Relaxed structures: amorphous Ge25Sb14Ga6Se55

A learned potential made each cell by melting and quenching, and DFT then relaxed it at 0 K.

A cell of the glass, with its volume free (6 Ga, 25 Ge, 14 Sb and 55 Se atoms), relaxed in r2SCAN+rVV10:
100
Lattice="14.2009 0 0 0 14.2009 0 0 0 14.2009" pbc="T T T"
Ge 3.467 3.957 0.044
Ge 11.812 11.388 0.086
Ge 4.43 11.375 0.318
Se 13.577 3.939 0.382
Ge 4.25 7.626 0.388
Ge 7.593 12.161 0.525
Se 2.598 12.805 0.832
Se 6.618 7.837 0.94
Ge 13.455 8.347 0.898
Se 8.685 1.706 1.029
Se 14.125 10.631 1.015
Ge 3.722 0.631 1.16
Se 9.845 5.455 1.179
Ga 6.383 2.181 1.423
Se 1.935 2.124 1.506
Se 12.721 0.131 1.677
Ge 12.345 2.492 1.816
Se 5.7 4.406 1.801
Se 5.864 10.911 2.083
Ge 10.008 3.306 2.184
Se 3.019 6.812 2.18
Se 10.713 11.34 2.405
Se 5.306 0.618 2.888
Ga 10.67 6.802 3.027
Se 13.042 7.29 2.972
Se 9.035 8.612 3.035
Sb 9.316 13.433 3.395
Ge 6.699 7.699 3.612
Ge 12.962 10.892 3.568
Sb 3.831 8.837 3.926
Se 12.816 3.472 4.046
Sb 13.764 13.602 3.953
Se 1.454 10.07 4.355
Se 6.857 5.469 4.518
Ge 10.436 3.462 4.676
Se 7.86 11.643 4.876
Se 1.871 2.733 5
Ga 9.378 9.718 5.16
Se 10.626 5.844 5.279
Sb 11.31 14.118 5.344
Se 3.012 6.914 5.633
Se 7.962 0.921 5.658
Se 11.57 10.255 5.899
Se 2.657 13.285 6.081
Ga 8.35 6.04 6.248
Sb 0.992 8.461 6.316
Sb 13.973 2.58 6.409
Se 4.814 9.982 6.442
Se 4.929 3.017 6.473
Ga 3.034 1.403 6.656
Ge 9.897 2.092 6.782
Se 14.016 5.152 6.814
Se 8.05 8.45 6.76
Ge 8.12 12.996 6.959
Ge 5.075 7.642 7.376
Sb 10.694 12.195 7.596
Ge 2.809 9.804 7.795
Sb 5.61 13.871 7.802
Ge 3.159 4.355 7.854
Se 8.452 4.43 8.021
Ge 2.374 12.217 8.195
Ga 6.388 3.229 8.424
Se 11.234 7.193 8.632
Se 0.018 12.749 8.63
Se 1.875 2.182 8.656
Sb 9.312 9.789 8.82
Ge 12.947 5.567 8.886
Se 3.836 8.373 9.39
Se 6.956 1.119 9.464
Se 12.014 3.548 9.661
Se 4.071 12.929 9.711
Se 7.383 11.134 9.789
Se 10.938 0.247 9.883
Se 4.785 4.372 9.9
Se 0.699 6.455 9.906
Ge 3.593 2.244 10.737
Ge 13.759 11.572 10.671
Ge 10.207 6.802 10.808
Se 1.18 9.893 10.861
Se 11.481 10.766 10.887
Se 7.896 7.265 11.046
Sb 13.174 0.932 11.356
Se 8.623 3.368 11.432
Ge 14.103 7.986 11.54
Ge 11.699 8.549 11.742
Sb 9.244 0.824 11.774
Sb 10.957 4.369 11.934
Sb 6.807 9.682 11.879
Se 1.946 3.657 12.072
Se 14.127 12.988 12.508
Se 4.579 6.142 12.741
Se 5.807 12.415 12.899
Se 11.364 1.418 13.183
Se 8.743 10.431 13.404
Ge 0.634 2.108 13.527
Se 4.972 1.75 13.566
Se 0.614 7.053 13.612
Se 3.279 9.537 13.581
Sb 6.908 5.482 13.944
Se 11.284 8.715 14.139

A cell of the glass, with its volume free (6 Ga, 25 Ge, 14 Sb and 55 Se atoms), relaxed in r2SCAN+rVV10:
100
Lattice="14.1716 0 0 0 14.1716 0 0 0 14.1716" pbc="T T T"
Se 12.127 2.213 0.454
Se 0.639 10.388 0.532
Sb 13.402 14.063 0.625
Sb 8.857 0.568 0.746
Ge 14.023 8.158 0.812
Se 7.687 2.976 0.86
Sb 7.634 6.203 1.051
Ge 10.879 9.931 1.069
Se 8.412 10.611 1.139
Ga 0.269 4.775 1.162
Se 1.853 6.781 1.223
Se 12.142 5.468 1.416
Se 4.875 9.464 1.427
Ge 7.125 8.704 1.931
Se 3.315 0.443 2.18
Ge 10.666 1.787 2.287
Se 5.445 5.602 2.331
Se 10.581 12.697 2.304
Se 6.945 13.696 2.267
Ge 3.163 2.94 2.542
Se 0.625 3.121 2.841
Ge 9.002 3.484 2.839
Sb 12.434 7.595 2.922
Se 13.946 13.916 3.144
Se 9.102 5.83 3.19
Ge 6.14 1.815 3.31
Ge 8.463 11.957 3.374
Ge 11.707 0.117 3.823
Se 1.148 10.457 3.978
Ga 5.999 6.753 4.342
Se 7.288 8.787 4.304
Se 4.758 11.682 4.376
Se 0.165 6.654 4.557
Se 3.622 7.738 4.629
Sb 3.083 13.736 4.646
Se 8.081 2.383 4.731
Se 11.513 10.969 5.021
Ge 0.318 4.13 5.145
Ge 3.171 10.091 5.116
Se 12.053 3.477 5.184
Se 5.102 0.971 5.552
Se 10.769 7.173 5.821
Ga 13.875 10.809 5.845
Sb 3.837 3.4 6.314
Se 6.298 5.407 6.306
Sb 11.633 13.363 6.47
Ga 13.043 6.886 6.623
Ga 11.167 9.364 6.756
Se 14.154 12.94 6.843
Se 1.616 2.079 6.946
Ge 3.722 7.674 7.057
Sb 7.34 11.034 7.102
Ge 11.772 3.634 7.52
Se 2.949 9.944 7.482
Se 13.465 9.114 7.623
Se 8.343 13.382 7.551
Se 2.297 5.894 7.696
Ge 8.818 7.056 7.714
Ge 6.089 7.435 7.713
Se 9.405 3.853 7.896
Se 9.305 9.629 8.263
Se 12.515 1.524 8.392
Se 13.157 5.318 8.428
Se 4.83 2.796 8.669
Se 3.382 13.221 8.667
Ge 2.903 1.339 8.809
Ge 5.631 13.565 9.522
Sb 5.975 10.789 9.671
Se 11.464 12.204 9.754
Ge 9.251 13.065 9.762
Se 5.112 6.826 9.871
Ge 3.076 5.149 10.061
Ge 9.494 4.414 10.221
Se 9.378 6.836 10.257
Se 1.65 1.889 10.734
Se 9.225 1.015 10.83
Sb 11.787 1.321 10.949
Ga 7.063 6.341 11.188
Se 13.154 9.109 11.224
Se 7.936 11.672 11.23
Se 1.726 7.028 11.327
Sb 10.54 10.068 11.26
Se 11.498 3.89 11.355
Se 7.484 3.992 11.374
Se 0.565 12.657 11.602
Se 5.183 0.163 12.097
Se 3.745 10.475 12.154
Ge 2.993 1.129 12.612
Se 6.942 8.192 12.741
Ge 13.659 10.937 12.698
Sb 12.608 7.002 12.975
Se 4.439 4.763 13.092
Ge 3.076 6.728 13.193
Se 0.749 3.798 13.256
Ge 4.666 8.646 13.344
Se 11.352 11.609 13.303
Se 10.297 8.059 13.578
Sb 4.958 12.24 13.747
Sb 1.937 13.248 13.947
Ge 2.895 3.135 14.101

A cell of the glass, with its volume free (6 Ga, 25 Ge, 14 Sb and 55 Se atoms), relaxed in r2SCAN+rVV10:
100
Lattice="14.1138 0 0 0 14.1138 0 0 0 14.1138" pbc="T T T"
Ge 10.093 9.912 0.212
Ge 13.807 11.113 0.208
Se 6.069 13.785 0.189
Se 5.339 6.904 0.279
Se 12.989 2.827 0.458
Ge 10.365 3.024 0.69
Ga 7.214 8.431 0.734
Ga 13.175 0.35 0.82
Se 6.631 3.431 0.868
Ge 12.739 7.667 1.014
Se 2.776 3.713 1.18
Sb 3.754 10.583 1.239
Se 6.416 10.741 1.414
Se 1.321 0.104 1.599
Se 0.547 8.949 2.107
Ga 9.795 12.941 2.119
Ge 1.669 5.68 2.295
Ge 4.765 3.22 2.366
Ge 4.137 6.596 2.48
Se 8.277 0.633 2.553
Se 8.403 7.471 2.589
Ge 10.451 8.971 2.553
Se 11.876 13.991 2.793
Sb 13.002 10.849 2.997
Ge 12.793 3.17 3.157
Se 10.308 3.641 3.255
Se 4.337 1.176 3.4
Se 13.121 5.677 3.407
Ge 0.862 12.681 3.359
Se 9.482 11.045 3.686
Se 5.609 5.066 3.826
Se 4.476 8.548 3.843
Ge 7.106 10.826 3.818
Se 3.056 11.988 4.084
Ga 6.517 0.57 4.269
Ge 9.603 1.551 4.533
Se 1.908 5.048 4.868
Sb 6.862 8.372 4.859
Se 6.323 12.469 5.297
Se 7.411 2.456 5.42
Se 0.359 13.848 5.501
Sb 11.953 5.175 5.705
Ge 4.039 5.566 5.781
Sb 1.573 2.435 5.938
Se 13.008 2.707 5.852
Se 1.584 8.869 6.02
Sb 12.692 11.138 6.242
Se 10.633 12.687 6.396
Se 11.843 8.623 6.459
Sb 2.393 12.508 6.532
Se 4.092 0.411 6.847
Se 7.948 5.912 6.783
Ga 3.515 7.783 6.992
Se 5.497 9.135 7.347
Se 4.494 3.78 7.357
Se 13.88 5.698 7.455
Ge 13.963 8.087 7.505
Se 10.338 3.057 7.698
Ge 8.881 11.704 8.055
Se 8.296 0.196 8.286
Ga 6.985 7.497 8.376
Se 0.882 2.349 8.487
Sb 7.862 3.966 8.54
Ge 10.274 6.887 8.458
Sb 11.013 0.257 8.982
Ge 12.582 11.053 9.043
Se 2.666 6.952 9.095
Ge 4.38 0.127 9.216
Se 8.847 8.715 9.227
Ge 4.138 5.144 9.281
Se 13.908 13.101 9.323
Se 3.683 12.012 9.547
Ge 11.131 3.672 9.863
Ge 2.641 1.794 10.024
Se 6.188 5.982 10.134
Sb 13.976 8.924 10.114
Se 10.514 11.931 10.107
Ge 6.78 0.142 10.153
Sb 13.414 4.995 10.305
Se 9.334 5.169 10.434
Se 12.004 7.23 10.563
Se 3.415 3.807 11.09
Se 7.195 12.117 11.077
Se 11.149 1.73 11.207
Se 5.092 9.165 11.447
Se 7.396 1.99 11.526
Ge 4.937 11.527 11.551
Ge 0.397 13.208 11.629
Se 1.422 1.22 12.008
Se 1.439 11.156 12.194
Se 8.547 8.735 12.93
Ge 12.621 4.777 12.963
Se 12.519 13.184 12.974
Sb 5.395 1.897 13.249
Se 12.233 9.501 13.226
Sb 3.473 8.509 13.319
Sb 3.745 12.831 13.548
Se 0.216 6.296 13.755
Se 10.517 5.35 13.916
Se 9.52 12.203 14.016

A cell of the glass, with its volume free (6 Ga, 25 Ge, 14 Sb and 55 Se atoms), relaxed in r2SCAN+rVV10:
100
Lattice="14.0703 0 0 0 14.0703 0 0 0 14.0703" pbc="T T T"
Se 6.363 4.284 0
Ge 0.107 11.513 0.111
Se 0.113 8.542 0.227
Sb 11.975 0.776 0.727
Sb 7.748 7.061 0.889
Se 3.615 8.003 0.871
Se 7.442 13.143 1.044
Sb 4.26 11.373 1.172
Se 11.083 8.753 1.352
Sb 5.855 1.043 1.533
Ge 0.678 3.112 1.626
Ga 10.714 3.991 1.637
Se 11.433 12.46 1.672
Ge 5.437 5.621 1.938
Sb 8.655 9.615 1.898
Se 9.597 1.875 2.049
Ge 1.655 8.672 2.086
Se 3.684 13.75 2.064
Se 9.327 5.674 2.666
Se 2.171 10.9 2.684
Se 12.83 4.433 2.825
Se 2.627 4.384 2.865
Se 5.843 10.626 3.341
Ge 7.851 12.212 3.346
Se 13.344 0.826 3.535
Se 6.415 4.026 3.696
Sb 11.263 7.395 3.84
Se 0.638 7.678 3.916
Ge 4.216 2.679 4.164
Se 11.992 10.098 4.322
Ge 9.408 1.197 4.414
Se 6.415 0.063 4.704
Ga 12.658 2.833 4.667
Se 4.292 7.315 4.781
Sb 0.606 13.087 4.951
Sb 2.188 5.792 5.078
Ge 4.727 12.117 5.111
Se 9.088 7.598 5.374
Ge 9.846 10.776 5.405
Ge 10.754 13.245 5.449
Se 10.384 3.249 5.466
Sb 5.889 5.532 5.838
Se 2.268 0.514 6.183
Se 0.157 3.386 6.357
Se 4.006 3.834 6.423
Se 2.146 10.518 6.398
Se 12.663 6.984 6.712
Se 6.732 11.215 6.667
Sb 13.256 9.986 6.858
Se 12.872 12.813 6.889
Ge 7.168 13.577 6.902
Se 9.466 14.041 7.503
Sb 10.207 7.61 7.721
Se 8.096 3.863 7.838
Ge 10.143 2.51 7.919
Se 10.715 10.178 7.944
Ge 3.361 12.247 7.856
Sb 12.864 4.716 8.138
Se 5.687 0.694 8.246
Ge 0.821 0.845 8.263
Ge 2.711 8.91 8.286
Se 1.251 5.461 8.821
Se 7.263 8.237 8.82
Ga 6.441 10.536 9.059
Se 2.849 2.03 9.421
Se 0.458 9.483 9.413
Se 1.496 12.762 9.445
Se 4.142 10.549 9.716
Ge 7.397 3.894 10.121
Se 8.005 11.994 10.147
Se 5.2 4.702 10.199
Ga 0.412 7.29 10.332
Ga 6.696 14.02 10.299
Ge 1.545 3.668 10.573
Se 13.4 2.791 10.754
Ge 7.774 7.682 11.067
Se 8.09 1.837 11.165
Se 8.812 5.542 11.222
Se 12.41 6.589 11.183
Ge 2.475 0.198 11.298
Se 2.607 7.388 11.347
Ge 12.844 13.431 11.41
Se 4.881 13.434 11.83
Se 9.707 8.906 11.913
Se 12.512 10.982 12.223
Ga 12.865 4.529 12.385
Ge 4.894 5.724 12.537
Se 10.565 0.068 12.603
Se 6.176 8.385 12.64
Ge 2.65 4.335 12.741
Se 2.263 11.15 12.777
Sb 5.313 1.884 12.887
Ge 2.186 8.825 13.142
Sb 8.18 10.683 13.266
Se 10.896 3.61 13.356
Se 0.168 14.045 13.393
Ge 10.644 11.885 13.543
Ge 10.247 7.024 13.664
Se 2.841 2.142 13.764
Se 0.618 5.044 13.954

A cell of the glass, with its volume free (6 Ga, 25 Ge, 14 Sb and 55 Se atoms), relaxed in r2SCAN+rVV10:
100
Lattice="14.1192 0 0 0 14.1192 0 0 0 14.1192" pbc="T T T"
Se 4.237 8.644 0.014
Se 9.202 13.589 0.674
Se 6.133 1.938 0.88
Se 7.685 9.186 0.864
Se 1.013 3.218 0.961
Ga 2.046 5.389 0.964
Se 11.297 9.072 1.147
Ga 10.451 1.55 1.158
Ge 7.661 3.646 1.58
Ga 12.973 7.45 1.7
Se 5.846 12.062 1.781
Sb 9.435 7.424 1.911
Se 12.713 1.006 2.022
Se 2.113 13.126 2.27
Sb 3.262 1.894 2.385
Ge 5.822 9.409 2.514
Ge 7.777 13.368 2.626
Se 6.517 5.422 2.655
Se 11.783 5.651 2.707
Se 12.795 11.749 2.798
Se 9.457 2.801 2.921
Ge 13.709 3.25 3.049
Se 2.793 6.189 3.071
Ge 4.352 4.406 3.282
Ge 4.156 12.716 3.399
Se 9.249 11.745 3.607
Se 0.184 8.214 3.676
Ge 7.125 1.4 3.906
Sb 12.166 13.794 4.249
Se 4.706 0.684 4.437
Se 1.575 2.207 4.434
Ga 12.956 10.114 4.457
Se 7.124 8.792 4.664
Sb 12.705 6.712 5.186
Se 2.823 9.475 5.229
Se 10.997 8.76 5.252
Sb 0.798 13.869 5.29
Ge 4.19 11.343 5.437
Se 8.197 4.438 5.559
Se 4.556 4.327 5.725
Se 8.425 0.342 5.839
Ge 8.444 11.997 5.819
Se 11.676 2.869 6.111
Ge 6.426 10.56 6.063
Sb 2.233 6.223 6.438
Se 13.646 11.158 6.52
Sb 6.278 6.081 6.667
Se 3.591 12.856 7.143
Ge 9.782 3.918 7.195
Sb 1.071 3.754 7.296
Se 0.182 7.753 7.449
Ge 1.611 9.852 7.426
Se 10.179 11.812 7.423
Ge 11.704 9.731 7.585
Sb 6.908 1.5 7.699
Se 0.348 0.48 7.783
Sb 11.938 1.167 8.103
Se 10.584 5.89 8.197
Se 3.814 6.983 8.374
Se 6.172 9.975 8.357
Se 3.294 2.985 8.499
Se 9.086 2.319 8.907
Se 6.481 4.643 8.867
Ga 4.941 11.984 8.908
Ge 13.771 4.98 9.317
Se 6.738 13.689 9.427
Ge 4.11 4.992 9.894
Se 12.431 2.895 10.047
Ge 8.611 11.516 9.966
Se 0.219 10.657 10.328
Ge 10.552 4.901 10.489
Ge 7.717 6.008 10.617
Sb 1.852 2.052 10.661
Se 3.51 12.37 10.785
Se 10.476 9.669 10.919
Se 12.271 6.512 11.246
Se 6.109 7.899 11.239
Se 9.98 13.359 11.245
Se 1.278 4.599 11.266
Sb 13.409 13.002 11.415
Ge 2.412 10.383 11.491
Se 4.259 1.587 11.649
Sb 3.478 7.817 11.797
Se 7.164 3.898 11.96
Ge 12.699 9.481 12.116
Se 7.079 11.547 12.216
Sb 7.706 14.008 12.35
Se 0.853 0.281 12.921
Ge 13.288 4.959 12.929
Ge 9.949 11.24 12.856
Se 10.467 2.611 13.136
Ga 5.031 3.203 13.174
Se 12.497 11.737 13.44
Se 9.769 6.41 13.611
Ge 8.826 4.251 13.66
Se 1.784 10.835 13.75
Se 4.07 5.243 13.755
Ge 6.282 7.244 13.802
Ge 2.881 13.007 13.861
Se 0.46 6.949 14.023

A cell of the glass, with its volume free (6 Ga, 25 Ge, 14 Sb and 55 Se atoms), relaxed in r2SCAN+rVV10:
100
Lattice="14.1404 0 0 0 14.1404 0 0 0 14.1404" pbc="T T T"
Sb 12.291 4.168 0.025
Se 6.335 3.035 0.382
Se 11.149 6.71 0.539
Se 8.318 13.815 0.612
Se 10.55 10.568 0.748
Se 4.81 6.328 0.996
Ge 0.661 6.445 1.015
Ge 1.189 0.335 1.143
Ge 5.26 0.968 1.144
Ge 2.712 5.029 1.113
Sb 2.885 11.412 1.245
Se 5.594 11.491 1.206
Ge 3.005 1.964 1.341
Se 10.221 2.619 1.532
Se 13.766 9.835 1.883
Ge 13.001 14.05 1.969
Se 13.621 4.538 2.21
Sb 8.474 9.495 2.209
Se 8.295 5.803 2.375
Ge 12.606 7.266 2.477
Ge 6.006 4.429 2.629
Ge 11.767 11.034 2.934
Se 3.049 3.634 3.076
Sb 4.352 7.877 3.081
Ge 8.615 3.393 3.245
Ge 6.032 12.393 3.449
Se 5.997 0.629 3.451
Se 13.378 1.71 3.676
Se 1.964 7.085 3.701
Se 10.517 8.826 3.666
Sb 1.121 9.606 4.015
Se 8.097 11.391 4.002
Sb 7.77 7.12 4.553
Sb 2.852 13.869 4.586
Se 10.391 3.832 4.837
Se 4.204 11.623 4.772
Se 5.303 6.299 4.901
Se 0.618 12.528 5.092
Ge 13.252 0.243 5.477
Se 13.267 8.884 5.532
Se 11.166 13.187 5.549
Sb 8.62 0.971 5.929
Se 13.512 5.041 5.928
Sb 9.332 5.432 6.534
Se 7.216 13.063 6.54
Se 6.431 2.581 6.578
Ge 14.105 7.114 6.888
Se 2.753 3.146 7.136
Ge 10.343 8.317 7.225
Se 2.271 7.291 7.294
Sb 2.843 0.33 7.523
Ga 0.346 3.47 7.502
Se 13.492 1.276 7.565
Se 9.574 10.585 7.668
Ge 11.257 12.218 7.766
Se 2.718 11.341 8.054
Se 9.678 1.738 8.215
Ge 7.521 4.104 8.193
Se 5.54 5.616 8.17
Sb 5.753 0.5 8.308
Ge 5.154 10.743 8.543
Se 13.371 11.584 8.525
Se 12.513 7.588 8.689
Se 8.547 7.539 8.901
Sb 11.721 5.094 9.038
Ga 3.877 4.042 9.083
Ge 10.285 13.87 9.297
Ga 2.442 7.691 9.646
Se 14.016 4.184 9.75
Se 8.294 12.936 10.185
Se 4.499 8.839 10.291
Ge 2.688 12.133 10.322
Se 4.873 2.307 10.425
Ga 5.295 6.565 10.419
Se 5.028 12.456 10.43
Se 1.515 0.037 10.551
Ga 13.539 12.919 10.567
Ge 7.082 3.562 10.724
Se 0.595 8.754 10.653
Se 3.03 5.573 10.79
Se 11.767 0.355 11.026
Ge 9.499 7.95 11.043
Se 10.923 9.866 11.04
Se 10.956 6.012 11.461
Se 8.941 2.379 11.722
Ge 9.246 11.424 11.739
Se 6.908 5.76 11.947
Ge 1.54 10.522 11.895
Se 7.192 10.349 12.323
Se 13.667 11.557 12.588
Ge 12.685 7.562 12.74
Se 0.109 5.58 12.85
Sb 7.997 8.082 13.262
Se 2.835 3.372 13.551
Se 2.839 9.5 13.645
Sb 10.513 12.9 13.588
Se 2.586 13.279 13.639
Ge 6.066 13.326 13.618
Se 13.472 1.361 14.052
Ga 8.532 2.085 14.057
